Relaxed structures from a DFT study of the Frank partial of interstitial type in GaP (F-43m)

They can include metastable forms and reference structures, such as a clean host or a free molecule. Learned potentials proposed many of the starting structures, and made any amorphous part.

The stacking fault alone (7 Ga and 7 P atoms), relaxed in r2SCAN:
14
Lattice="3.3387 0 1.9276 0 22.0687 0 0 0 3.8552" pbc="T T T"
Ga 1.947 8.279 1.928
P 1.947 10.64 1.928
Ga 1.947 17.727 1.928
P 1.947 20.1 1.928
P 3.06 1.179 3.855
Ga 0.834 1.971 3.855
P 0.834 4.344 3.855
Ga 3.06 5.133 3.855
P 3.06 7.493 3.855
Ga 0.834 11.427 3.855
P 0.834 13.788 3.855
Ga 3.06 14.575 3.855
P 3.06 16.935 3.855
Ga 3.06 20.889 3.855

A clean dipole's atoms and cell (156 Ga and 156 P atoms), relaxed in r2SCAN:
312
Lattice="20.0952 -20.4474 -0.1246 20.1214 20.4474 -0.3825 0 0 7.7104" pbc="T T T"
Ga 25.771 6.787 -0.356
P 25.784 9.188 -0.372
Ga 23.5 13.006 -0.373
P 23.478 15.351 -0.376
P 27.894 -7.135 -0.279
Ga 30.183 -6.614 -0.275
P 21.239 2.753 -0.267
P 28.149 2.793 -0.3
Ga 23.526 3.536 -0.277
P 23.53 5.921 -0.314
Ga 23.327 -15.349 -0.182
P 23.346 -13.018 -0.199
Ga 25.603 -12.382 -0.229
P 25.613 -10.042 -0.244
Ga 21.157 -9.066 -0.207
P 21.17 -6.706 -0.218
Ga 23.439 -5.995 -0.236
P 30.196 -4.219 -0.211
P 23.472 -3.615 -0.232
Ga 25.759 -2.915 -0.23
P 25.74 -0.491 -0.154
Ga 21.193 0.377 -0.232
P 9.96 6.773 -0.167
P 12.268 9.597 -0.206
Ga 21.202 -18.464 -0.128
Ga 10.012 -6.698 -0.053
P 7.648 3.971 -0.061
P 7.868 -7.813 -0.027
P 10.08 -4.33 -0.004
Ga 5.521 -4.197 -0.002
P 5.531 -1.871 0.028
Ga 3.326 -1.153 0.001
Ga 28.013 0.24 -0.033
P 3.275 1.175 0.054
Ga 7.512 1.619 0.062
P 9.012 -0.296 0.389
Ga 31.708 1.516 1.049
Ga 33.951 -1.099 1.321
Ga 11.079 0.518 1.31
P 33.982 1.184 1.284
P 36.084 -1.936 1.384
Ga 38.123 1.984 1.356
P 31.438 3.771 1.431
Ga 33.56 4.841 1.399
P 33.613 -4.776 1.491
Ga 35.904 -4.251 1.457
Ga 29.031 7.242 1.481
P 29.081 9.619 1.498
Ga 26.811 13.262 1.517
Ga 20.242 19.272 1.533
P 28.982 -10.379 1.626
P 31.274 -7.538 1.634
P 10.92 3.136 1.642
Ga 26.968 3.589 1.62
P 20.111 5.908 1.64
P 26.93 6.036 1.57
Ga 22.378 6.688 1.614
P 22.4 9.059 1.594
Ga 17.902 9.875 1.628
Ga 24.628 9.914 1.559
P 17.935 12.228 1.608
P 24.64 12.281 1.552
Ga 20.174 12.967 1.583
P 20.184 15.315 1.567
Ga 22.388 16.118 1.558
P 26.685 -13.232 1.68
Ga 22.26 -12.216 1.731
P 22.264 -9.869 1.718
Ga 24.528 -9.206 1.694
Ga 17.777 -9.092 1.745
P 24.538 -6.842 1.689
P 17.786 -6.723 1.73
Ga 26.819 -6.229 1.662
Ga 20.035 -5.921 1.71
P 13.313 -3.801 1.729
P 26.843 -3.831 1.688
P 20.057 -3.55 1.695
Ga 15.507 -2.808 1.71
Ga 22.334 -2.799 1.695
P 15.505 -0.395 1.651
P 22.349 -0.418 1.703
Ga 17.77 0.403 1.674
Ga 24.618 0.352 1.748
P 24.691 2.75 1.654
P 17.78 2.788 1.661
Ga 20.076 3.536 1.658
Ga 13.211 3.773 1.666
P 13.3 6.211 1.693
Ga 15.584 6.843 1.666
Ga 8.877 7.722 1.73
P 15.628 9.224 1.661
Ga 11.188 10.529 1.733
Ga 13.49 13.341 1.652
P 20.157 -19.282 1.776
P 17.877 -16.12 1.763
Ga 20.063 -15.31 1.76
P 13.385 -13.285 1.807
P 20.036 -12.968 1.752
Ga 15.566 -12.328 1.776
P 15.562 -9.971 1.773
Ga 11.092 -9.694 1.847
Ga 13.286 -6.207 1.767
Ga 29.134 -3.244 1.755
Ga 6.548 4.886 1.813
P 11.15 -7.321 1.874
P 6.683 -4.856 1.909
Ga 8.782 -3.737 1.855
P 2.301 -1.976 1.938
P 4.293 4.305 1.873
Ga 6.427 -1.107 2.044
P 29.049 -0.808 1.954
Ga 4.331 1.984 1.986
P 6.499 1.188 2.124
P 8.696 -1.444 2.207
Ga 31.061 0.008 2.921
P 32.737 -1.627 3.247
Ga 34.97 1.961 3.223
Ga 37.13 -1.151 3.308
P 12.046 -0.579 3.336
P 37.131 1.174 3.285
P 34.739 4.255 3.32
Ga 32.52 -3.923 3.42
Ga 30.18 4.208 3.385
P 30.183 6.601 3.394
Ga 32.324 7.74 3.363
Ga 27.931 10.28 3.432
Ga 14.285 0.388 3.547
Ga 9.912 4.444 3.512
P 23.531 5.923 3.541
Ga 25.772 6.79 3.5
P 25.783 9.192 3.483
Ga 21.262 9.821 3.524
P 21.28 12.178 3.509
Ga 23.496 12.996 3.487
Ga 16.851 13.054 3.537
P 23.481 15.337 3.487
P 16.88 15.383 3.509
Ga 19.104 16.123 3.492
P 19.195 18.472 3.459
Ga 25.612 -12.415 3.627
P 25.616 -10.064 3.615
Ga 27.901 -9.512 3.574
Ga 21.155 -9.066 3.646
P 27.893 -7.139 3.585
P 21.169 -6.705 3.636
Ga 30.182 -6.616 3.581
Ga 23.437 -5.991 3.618
P 30.195 -4.221 3.644
P 16.657 -3.583 3.637
P 23.47 -3.612 3.622
Ga 12.085 -3.045 3.59
Ga 25.757 -2.914 3.624
Ga 18.915 -2.768 3.626
P 18.942 -0.389 3.593
Ga 21.211 0.378 3.621
P 14.32 2.84 3.58
P 21.243 2.755 3.587
P 28.149 2.792 3.555
Ga 23.528 3.538 3.577
Ga 16.622 3.587 3.59
P 16.684 5.98 3.592
Ga 18.967 6.693 3.569
P 9.973 6.799 3.604
Ga 12.27 7.217 3.624
P 19.01 9.06 3.554
P 12.274 9.604 3.649
Ga 14.56 10.124 3.592
P 14.574 12.475 3.576
Ga 21.166 -18.462 3.703
P 21.133 -16.111 3.688
Ga 16.787 -15.345 3.691
Ga 23.337 -15.347 3.682
P 16.725 -13.016 3.699
P 23.346 -13.019 3.659
Ga 18.929 -12.19 3.681
P 18.917 -9.839 3.671
Ga 14.408 -9.287 3.711
P 14.434 -6.9 3.698
Ga 16.644 -5.971 3.662
P 25.737 -0.49 3.701
P 12.247 -10.344 3.761
P 7.858 -7.799 3.824
Ga 9.98 -6.642 3.797
P 9.977 -4.252 3.811
Ga 28.011 0.239 3.823
P 7.607 4.162 3.763
Ga 5.537 -4.243 3.861
P 5.457 -1.935 3.948
Ga 3.28 -1.156 3.899
P 3.223 1.169 3.861
Ga 7.677 1.883 4.065
Ga 31.706 1.516 4.902
P 33.979 1.184 5.136
P 36.091 -1.937 5.236
Ga 33.957 -1.099 5.173
Ga 38.138 1.986 5.22
P 33.612 -4.779 5.346
Ga 35.905 -4.252 5.312
Ga 10.936 -0.133 5.34
P 31.438 3.771 5.287
Ga 33.561 4.84 5.257
Ga 29.031 7.241 5.334
P 29.081 9.619 5.349
P 26.93 6.036 5.425
P 22.405 9.065 5.449
Ga 24.635 9.923 5.415
P 24.655 12.295 5.41
Ga 20.171 12.964 5.437
Ga 26.833 13.284 5.384
P 20.176 15.311 5.42
Ga 22.376 16.116 5.411
Ga 20.209 19.28 5.399
P 28.99 -10.43 5.483
Ga 24.525 -9.204 5.541
P 31.271 -7.544 5.489
P 24.537 -6.84 5.54
Ga 26.817 -6.221 5.516
P 26.841 -3.826 5.542
P 15.528 -0.397 5.451
Ga 17.786 0.404 5.499
P 9.654 1.754 5.502
P 24.69 2.749 5.51
P 17.788 2.789 5.515
Ga 20.081 3.539 5.512
P 10.839 3.575 5.496
Ga 26.967 3.589 5.475
Ga 13.246 3.772 5.508
P 20.115 5.911 5.494
Ga 22.381 6.692 5.469
Ga 15.579 6.846 5.522
P 15.627 9.226 5.516
Ga 17.901 9.874 5.483
P 17.932 12.227 5.464
Ga 13.488 13.338 5.508
P 20.179 -19.275 5.646
P 17.874 -16.118 5.618
Ga 20.058 -15.312 5.614
P 26.688 -13.241 5.567
P 20.035 -12.969 5.607
Ga 15.569 -12.334 5.633
Ga 22.258 -12.214 5.587
P 15.568 -9.98 5.631
P 22.262 -9.867 5.572
Ga 17.779 -9.093 5.603
P 17.789 -6.724 5.589
Ga 13.267 -6.166 5.615
Ga 20.037 -5.922 5.567
P 13.26 -3.736 5.554
P 20.061 -3.55 5.555
Ga 29.134 -3.243 5.609
Ga 15.488 -2.804 5.552
Ga 22.336 -2.799 5.554
P 22.347 -0.418 5.565
Ga 24.616 0.351 5.606
P 13.288 6.217 5.551
Ga 8.896 7.642 5.593
Ga 11.185 10.522 5.589
P 13.386 -13.286 5.666
Ga 11.092 -9.689 5.687
P 11.144 -7.312 5.702
P 4.309 4.296 5.733
Ga 6.578 4.878 5.747
P 6.725 -4.817 5.791
Ga 8.87 -3.729 5.837
P 2.251 -1.977 5.812
Ga 6.571 -1.074 5.793
P 29.051 -0.807 5.809
P 6.347 1.181 5.827
Ga 4.204 1.973 5.798
P 8.94 -1.347 6.095
Ga 31.064 0.009 6.776
P 32.741 -1.626 7.099
P 37.121 1.172 7.134
Ga 34.963 1.96 7.075
Ga 37.122 -1.152 7.17
Ga 30.18 4.21 7.24
P 34.741 4.253 7.177
P 30.182 6.604 7.249
Ga 32.32 7.749 7.216
Ga 32.52 -3.921 7.274
P 12.288 -0.57 7.289
Ga 27.934 10.271 7.286
Ga 19.104 16.119 7.348
P 19.184 18.469 7.325
Ga 27.901 -9.507 7.412
Ga 14.441 0.406 7.38
P 14.332 2.851 7.44
Ga 16.627 3.598 7.439
P 16.691 5.988 7.444
Ga 18.972 6.698 7.423
P 19.013 9.064 7.408
Ga 21.264 9.826 7.379
Ga 14.556 10.119 7.449
P 21.283 12.184 7.363
P 14.571 12.471 7.432
Ga 16.849 13.052 7.393
P 16.879 15.381 7.365
P 21.128 -16.113 7.542
Ga 16.789 -15.345 7.549
Ga 18.93 -12.19 7.536
P 18.919 -9.84 7.528
P 14.427 -6.897 7.535
Ga 16.637 -5.968 7.515
P 16.643 -3.579 7.484
Ga 12.168 -3.034 7.535
Ga 18.904 -2.766 7.477
P 18.913 -0.386 7.454
Ga 9.932 4.41 7.544
Ga 12.258 7.209 7.494
P 16.726 -13.017 7.557
P 12.237 -10.33 7.613
Ga 14.403 -9.284 7.556

A clean dipole's atoms and cell (156 Ga and 156 P atoms), relaxed in r2SCAN:
312
Lattice="20.0821 -20.5184 -0.0722 20.0363 20.5184 -0.2175 0 0 7.7104" pbc="T T T"
P 23.424 5.935 -0.16
Ga 25.666 6.797 -0.198
P 18.931 9.095 -0.163
Ga 25.547 -12.376 -0.129
P 25.549 -10.031 -0.12
Ga 27.823 -9.447 -0.128
Ga 21.11 -9.094 -0.111
P 27.821 -7.085 -0.114
P 21.111 -6.727 -0.1
Ga 30.116 -6.584 -0.103
Ga 16.603 -6.028 -0.092
Ga 23.369 -5.986 -0.101
P 16.599 -3.629 -0.085
P 23.392 -3.604 -0.083
Ga 25.676 -2.892 -0.071
Ga 18.84 -2.786 -0.086
P 11.906 -0.802 -0.076
P 18.814 -0.399 -0.078
Ga 14.126 0.33 -0.081
Ga 21.091 0.381 -0.065
P 14.18 2.83 -0.086
P 21.127 2.761 -0.106
P 28.051 2.797 -0.134
Ga 23.417 3.548 -0.117
Ga 16.496 3.591 -0.099
P 7.579 4.181 -0.065
Ga 9.828 4.713 -0.072
P 16.586 6.001 -0.114
Ga 18.871 6.719 -0.137
P 9.9 7.019 -0.069
Ga 12.214 7.327 -0.082
P 12.224 9.711 -0.077
Ga 14.51 10.206 -0.13
P 30.132 -4.192 -0.042
P 25.643 -0.471 0.012
Ga 27.924 0.252 0.137
Ga 31.653 1.509 1.214
P 33.928 1.182 1.447
P 36.044 -1.934 1.55
Ga 33.906 -1.1 1.483
Ga 38.09 1.98 1.523
Ga 35.852 -4.247 1.628
P 31.354 3.759 1.602
Ga 33.481 4.82 1.581
Ga 28.931 7.227 1.642
P 28.977 9.603 1.65
Ga 20.215 19.347 1.617
P 33.557 -4.765 1.662
P 26.823 6.038 1.729
P 22.308 9.082 1.738
Ga 24.535 9.935 1.706
P 17.877 12.285 1.735
P 24.559 12.308 1.691
Ga 20.114 13.022 1.709
Ga 26.73 13.28 1.67
P 20.136 15.373 1.678
Ga 22.338 16.181 1.662
P 20.219 -19.348 1.769
P 17.884 -16.196 1.783
Ga 20.063 -15.374 1.788
P 13.378 -13.379 1.831
P 26.62 -13.208 1.795
P 20.014 -13.027 1.805
Ga 15.558 -12.422 1.817
Ga 22.227 -12.252 1.804
P 28.908 -10.318 1.795
P 15.548 -10.068 1.834
P 22.215 -9.897 1.814
Ga 11.08 -9.804 1.824
Ga 24.463 -9.192 1.811
Ga 17.745 -9.149 1.826
P 31.21 -7.507 1.807
P 11.134 -7.434 1.815
P 17.745 -6.774 1.836
P 24.469 -6.827 1.823
Ga 13.265 -6.314 1.836
Ga 26.743 -6.187 1.819
Ga 19.98 -5.944 1.832
P 13.272 -3.913 1.828
P 26.766 -3.797 1.848
P 19.986 -3.566 1.843
Ga 15.432 -2.866 1.836
Ga 22.253 -2.795 1.848
P 2.356 -1.982 1.831
P 15.365 -0.437 1.827
Ga 17.638 0.392 1.834
P 17.66 2.786 1.828
P 24.583 2.76 1.816
Ga 19.96 3.546 1.818
Ga 26.865 3.594 1.785
Ga 13.149 3.835 1.842
P 20.007 5.923 1.791
P 13.22 6.295 1.842
Ga 22.275 6.707 1.766
Ga 15.506 6.903 1.814
P 15.565 9.287 1.796
Ga 17.836 9.929 1.765
Ga 13.444 13.425 1.776
P 6.71 -4.898 1.895
Ga 29.063 -3.221 1.923
P 22.24 -0.412 1.874
Ga 10.749 -0.228 1.946
Ga 24.513 0.364 1.916
P 6.55 1.22 1.866
P 9.611 1.802 1.867
Ga 4.374 1.962 1.856
P 10.773 3.669 1.853
P 4.297 4.306 1.865
Ga 6.522 4.979 1.861
Ga 8.808 7.859 1.861
Ga 11.133 10.634 1.859
Ga 8.847 -3.86 1.98
Ga 6.586 -1.045 1.964
P 28.971 -0.787 2.128
P 8.812 -1.579 2.654
Ga 30.998 0.008 3.088
P 32.682 -1.622 3.404
P 37.087 1.168 3.446
Ga 34.922 1.948 3.385
Ga 37.107 -1.156 3.472
P 34.668 4.237 3.497
Ga 32.222 7.731 3.541
Ga 32.46 -3.913 3.589
Ga 30.093 4.2 3.554
P 30.082 6.592 3.561
P 25.679 9.191 3.632
Ga 27.831 10.251 3.588
P 21.204 12.217 3.639
Ga 23.416 13.037 3.616
P 23.401 15.383 3.598
P 16.845 15.457 3.628
Ga 19.074 16.192 3.609
P 19.194 18.542 3.566
Ga 21.236 -18.523 3.701
P 21.127 -16.171 3.718
Ga 16.799 -15.427 3.716
Ga 23.325 -15.402 3.721
P 16.718 -13.1 3.74
P 23.31 -13.06 3.73
Ga 25.548 -12.38 3.726
Ga 18.911 -12.25 3.737
P 25.549 -10.034 3.735
P 18.886 -9.895 3.749
Ga 27.822 -9.448 3.727
Ga 21.112 -9.095 3.745
P 27.82 -7.086 3.741
P 21.123 2.759 3.749
P 28.051 2.8 3.721
Ga 23.414 3.545 3.738
P 23.421 5.932 3.695
P 16.589 6.006 3.741
Ga 18.872 6.72 3.718
Ga 25.664 6.791 3.657
P 18.929 9.093 3.693
Ga 21.177 9.856 3.665
Ga 14.513 10.209 3.726
P 14.529 12.558 3.701
Ga 16.807 13.127 3.664
P 12.214 -10.418 3.772
Ga 14.385 -9.386 3.761
P 7.849 -7.91 3.803
P 14.406 -7.004 3.769
Ga 10.021 -6.895 3.785
P 21.114 -6.728 3.755
Ga 30.115 -6.585 3.752
Ga 16.593 -6.024 3.763
Ga 23.371 -5.985 3.754
P 10.121 -4.567 3.786
Ga 5.522 -4.244 3.801
P 30.13 -4.193 3.814
P 16.583 -3.625 3.77
P 23.394 -3.604 3.773
Ga 12.159 -3.228 3.777
Ga 25.678 -2.892 3.784
Ga 18.828 -2.784 3.769
P 5.456 -1.921 3.79
Ga 3.297 -1.141 3.791
P 12.122 -0.783 3.778
P 18.791 -0.397 3.777
Ga 14.239 0.354 3.774
Ga 21.077 0.379 3.79
P 3.317 1.186 3.785
Ga 7.868 1.898 3.789
P 14.197 2.841 3.769
Ga 16.504 3.6 3.757
P 7.579 4.204 3.79
Ga 9.832 4.718 3.783
P 9.904 7.023 3.786
Ga 12.217 7.33 3.773
P 12.226 9.714 3.778
P 25.645 -0.471 3.867
Ga 27.926 0.254 3.994
P 8.813 -1.579 4.916
Ga 31.652 1.509 5.065
Ga 33.906 -1.1 5.331
P 33.927 1.182 5.301
P 36.044 -1.934 5.393
Ga 38.091 1.98 5.382
Ga 33.481 4.82 5.426
P 33.557 -4.765 5.516
Ga 35.852 -4.247 5.48
P 31.354 3.759 5.454
Ga 28.93 7.227 5.504
P 28.977 9.603 5.515
P 24.559 12.308 5.539
Ga 26.73 13.28 5.507
P 20.136 15.373 5.542
Ga 22.338 16.181 5.533
Ga 20.215 19.347 5.514
P 20.219 -19.348 5.627
P 17.884 -16.196 5.642
Ga 20.063 -15.375 5.65
Ga 8.848 -3.859 5.595
Ga 6.587 -1.045 5.615
Ga 10.751 -0.227 5.613
Ga 26.865 3.594 5.64
P 20.008 5.923 5.646
P 26.823 6.039 5.585
Ga 22.275 6.707 5.622
P 22.308 9.082 5.592
Ga 17.837 9.929 5.621
Ga 24.535 9.935 5.561
P 17.877 12.285 5.592
Ga 20.114 13.022 5.568
Ga 13.443 13.425 5.63
P 13.378 -13.379 5.673
P 26.62 -13.208 5.654
P 20.014 -13.027 5.664
Ga 15.558 -12.422 5.669
Ga 22.227 -12.252 5.66
P 28.908 -10.319 5.65
P 15.548 -10.068 5.681
P 22.216 -9.897 5.67
Ga 11.079 -9.803 5.729
Ga 24.463 -9.192 5.665
Ga 17.746 -9.149 5.677
P 31.21 -7.507 5.661
P 17.745 -6.774 5.686
P 24.469 -6.827 5.679
Ga 13.265 -6.314 5.707
Ga 26.743 -6.187 5.674
Ga 19.98 -5.944 5.684
P 6.711 -4.898 5.704
P 13.272 -3.913 5.724
P 26.766 -3.797 5.704
P 19.986 -3.566 5.693
Ga 15.432 -2.866 5.707
Ga 22.253 -2.795 5.701
P 15.365 -0.437 5.721
P 22.239 -0.412 5.725
Ga 17.638 0.392 5.713
P 6.55 1.22 5.713
P 9.612 1.802 5.695
Ga 4.374 1.961 5.716
P 17.66 2.786 5.686
P 24.583 2.761 5.671
Ga 19.961 3.546 5.675
P 10.773 3.67 5.709
Ga 13.149 3.835 5.699
P 4.297 4.306 5.719
Ga 6.522 4.979 5.721
P 13.22 6.295 5.697
Ga 15.507 6.903 5.67
Ga 8.808 7.858 5.717
P 15.565 9.288 5.652
Ga 11.133 10.634 5.714
P 11.134 -7.434 5.751
Ga 29.063 -3.22 5.779
P 2.356 -1.981 5.752
Ga 24.513 0.364 5.769
P 28.975 -0.787 5.984
Ga 31.003 0.009 6.944
Ga 34.915 1.956 7.24
P 32.691 -1.621 7.259
Ga 37.073 -1.151 7.327
P 37.077 1.172 7.301
Ga 32.462 -3.912 7.445
Ga 30.093 4.192 7.409
P 34.66 4.246 7.352
P 30.085 6.581 7.416
Ga 32.233 7.698 7.395
Ga 27.832 10.276 7.443
P 19.147 18.538 7.421
P 25.681 9.2 7.487
Ga 21.182 9.861 7.52
P 21.218 12.226 7.494
Ga 16.802 13.124 7.519
Ga 23.435 13.053 7.471
P 23.453 15.407 7.453
P 16.835 15.453 7.483
Ga 19.059 16.188 7.464
Ga 21.247 -18.54 7.556
P 21.135 -16.182 7.573
Ga 16.794 -15.425 7.571
Ga 23.327 -15.402 7.576
P 16.715 -13.097 7.595
P 23.31 -13.06 7.585
Ga 18.908 -12.247 7.592
P 12.244 -10.465 7.627
P 18.882 -9.892 7.604
Ga 14.398 -9.395 7.616
P 14.422 -7.014 7.624
Ga 9.948 -6.705 7.641
P 9.936 -4.282 7.642
Ga 12.087 -3.193 7.633
P 5.737 -1.897 7.645
Ga 3.484 -1.162 7.646
P 3.335 1.168 7.64
Ga 7.876 1.868 7.644
P 14.525 12.556 7.556
P 7.84 -7.87 7.659
Ga 5.602 -4.224 7.656
